Relaxed surfaces of LaCu3O4 (Pm-3n)

Miller indices refer to the conventional cell with roughly a = 5.8 Å. A slab's termination, or an adsorbate's site, needn't be the most stable one. Unless it was free, the lattice is the bulk crystal's, which may come from another functional.

A (110) slab with F added as an adsorbate (Cu48FLa16O64, net moment 5.4 μB), relaxed in r2SCAN with the first 70 atoms held:
129
Lattice="5.7468 8.1277 0 -5.7468 8.1277 0 0 0 31.8955" pbc="T T F"
O -1.513 3.846 6.698
O -1.36 8.346 6.698
O 4.387 8.346 6.698
O -1.513 11.973 6.698
Cu -1.437 2.032 6.814
Cu -1.437 10.16 6.814
Cu -2.787 5.042 7.269
Cu 2.959 5.042 7.269
Cu -0.086 7.149 7.269
Cu -0.086 15.277 7.269
O -4.31 6.096 7.657
O 1.437 6.096 7.657
La 0.063 4.156 8.435
La -2.936 8.036 8.435
La 2.811 8.036 8.435
La 0.063 12.283 8.435
O -1.437 6.096 8.62
O 4.31 6.096 8.62
O -1.437 2.032 8.755
O 1.437 2.032 8.793
O -1.437 10.16 8.755
O 1.437 10.16 8.793
Cu -0.005 0.994 9.637
Cu -0.005 9.122 9.637
Cu -2.869 11.197 9.637
Cu 2.878 11.197 9.637
O -1.405 4.102 10.563
O 1.462 4.214 10.561
Cu -1.437 6.096 10.588
Cu 4.31 6.096 10.588
O -4.336 7.977 10.561
O 1.411 7.977 10.561
O -1.469 8.089 10.563
O 4.278 8.089 10.563
O -1.405 12.23 10.563
O 1.462 12.342 10.561
Cu -4.31 6.096 10.688
Cu 1.437 6.096 10.688
Cu 0.003 3.056 11.502
Cu -2.876 9.136 11.502
Cu 2.87 9.136 11.502
Cu 0.003 11.183 11.502
O 1.437 2.032 12.444
O 1.437 10.16 12.444
O -1.437 2.032 12.523
O -1.437 10.16 12.523
La 2.864 4.054 12.634
La -5.737 8.137 12.634
La 0.01 8.137 12.634
La 2.864 12.182 12.634
O -1.437 6.096 12.676
O 4.31 6.096 12.676
O -4.31 6.096 12.922
O 1.437 6.096 12.922
Cu -0.011 5.074 13.761
Cu -2.863 7.117 13.761
Cu 2.884 7.117 13.761
Cu -0.011 13.202 13.761
Cu -1.437 2.032 14.667
Cu 1.437 2.032 14.734
O -1.433 3.988 14.675
O 1.437 3.974 14.726
O -4.31 8.218 14.726
O -1.44 8.204 14.675
O 1.436 8.218 14.726
O 4.306 8.204 14.675
Cu -1.437 10.16 14.667
Cu 1.437 10.16 14.734
O -1.433 12.116 14.675
O 1.437 12.102 14.726
Cu 0.006 15.25 15.649
Cu -2.878 5.078 15.656
Cu 2.867 5.069 15.655
Cu -0.001 7.123 15.661
O -1.44 6.097 16.531
O 4.311 6.099 16.492
O -4.313 6.103 16.723
O 1.428 6.103 16.736
La -0.018 4.053 16.759
La -2.872 8.13 16.777
La 2.873 8.141 16.766
La 0.014 12.183 16.762
O -4.315 10.15 16.902
O -1.433 10.16 16.897
O 4.306 10.163 16.943
O 1.442 10.161 16.95
Cu 0 0.999 17.9
Cu -0.005 9.14 17.906
Cu -2.86 11.184 17.87
Cu 2.884 11.194 17.94
Cu -1.409 14.224 18.674
O 1.491 4.115 18.783
O -1.404 4.218 18.848
Cu -1.436 6.115 18.766
Cu 1.37 6.071 18.796
O -1.453 8.022 18.828
O 4.289 7.969 18.817
O 1.398 8.057 18.846
O -1.386 12.341 18.807
O 1.478 12.262 18.839
O -4.338 8.068 18.855
Cu 1.432 14.219 18.852
Cu 0.022 3.078 19.716
Cu 2.883 9.107 19.745
Cu -2.841 9.146 19.771
Cu 0.035 11.214 19.762
O -1.407 2.013 20.519
O 1.468 2.077 20.583
O -1.404 10.199 20.616
O 1.479 10.175 20.62
O 1.277 5.997 20.762
O 1.41 14.221 20.841
La 2.986 4.231 20.935
La 0.001 8.085 20.974
La 5.677 8.121 20.97
La -2.753 4.103 21.084
O -1.441 6.23 21.482
O 4.326 6.177 21.768
Cu 0.099 5.018 22.013
Cu -2.959 7.215 21.996
Cu 0.116 13.26 22.104
Cu 2.92 7.277 22.299
Cu -4.233 10.224 22.549
Cu 1.415 10.177 22.609
O 1.521 3.918 22.656
O -4.195 8.4 22.654
O 1.548 8.369 22.747
O 1.266 11.993 22.703
F -1.209 3.89 22.835
